Relaxed structures: CdBr2 on SbI3

In the stack, the two sheets are strained by up to about 3% to share a cell.

The stack (Br26Cd13I24Sb8), relaxed in r2SCAN+rVV10:
71
Lattice="14.6246 0 0 -7.3123 12.6653 0 0 0 24.3714" pbc="T T F"
I 1.222 2.135 6.978
I 8.55 2.128 6.971
I -2.42 4.203 6.974
I 4.875 4.194 6.97
I 1.195 6.334 6.978
I 8.506 6.339 6.973
I -2.422 8.466 6.982
I 4.887 8.467 6.975
I -6.078 10.534 6.981
I 1.236 10.534 6.981
I -2.467 12.662 6.979
I 4.853 12.662 6.976
Sb 3.652 2.11 8.779
Sb 10.974 2.109 8.768
Sb 0 4.223 8.784
Sb 7.31 4.224 8.76
Sb 0.001 8.442 8.786
Sb 7.311 8.448 8.783
Sb 3.658 10.549 8.783
Sb -3.656 10.557 8.788
I 6.089 2.11 10.542
I 9.734 4.218 10.542
I 9.793 0.005 10.58
I -1.229 2.148 10.593
I 2.421 4.191 10.597
I -1.192 6.344 10.594
I 6.094 6.323 10.554
I 2.426 8.469 10.6
I 9.725 8.471 10.595
I -1.227 10.523 10.595
I 6.083 10.532 10.596
I -4.842 12.659 10.601
Br 12.677 0.803 14.248
Br 1.991 1.799 14.243
Br -0.811 4.704 14.247
Br 3.131 5.702 14.244
Br -3.615 7.632 14.246
Br 0.305 8.611 14.239
Br 4.246 9.586 14.243
Br 8.19 10.565 14.236
Br -2.513 11.547 14.247
Br 5.933 2.784 14.283
Br 9.876 3.731 14.286
Br 7.079 6.674 14.272
Br 1.415 12.508 14.261
Cd 0.313 0.167 15.786
Cd 4.241 1.143 15.796
Cd 8.181 2.115 15.814
Cd 12.131 3.089 15.795
Cd 1.436 4.066 15.786
Cd 5.37 5.049 15.805
Cd 9.314 6.019 15.81
Cd -1.373 6.986 15.783
Cd 2.558 7.97 15.785
Cd 6.498 8.945 15.789
Cd -4.19 9.912 15.784
Cd -0.259 10.881 15.789
Cd 3.683 11.857 15.791
Br 6.493 0.49 17.338
Br 10.44 1.46 17.335
Br -0.252 2.439 17.332
Br 3.677 3.418 17.333
Br 7.622 4.394 17.347
Br -3.058 5.371 17.335
Br 0.873 6.339 17.324
Br 4.809 7.318 17.332
Br 8.751 8.299 17.333
Br -1.943 9.264 17.327
Br 1.997 10.236 17.33
Br 5.939 11.209 17.331
Br -4.755 12.187 17.332
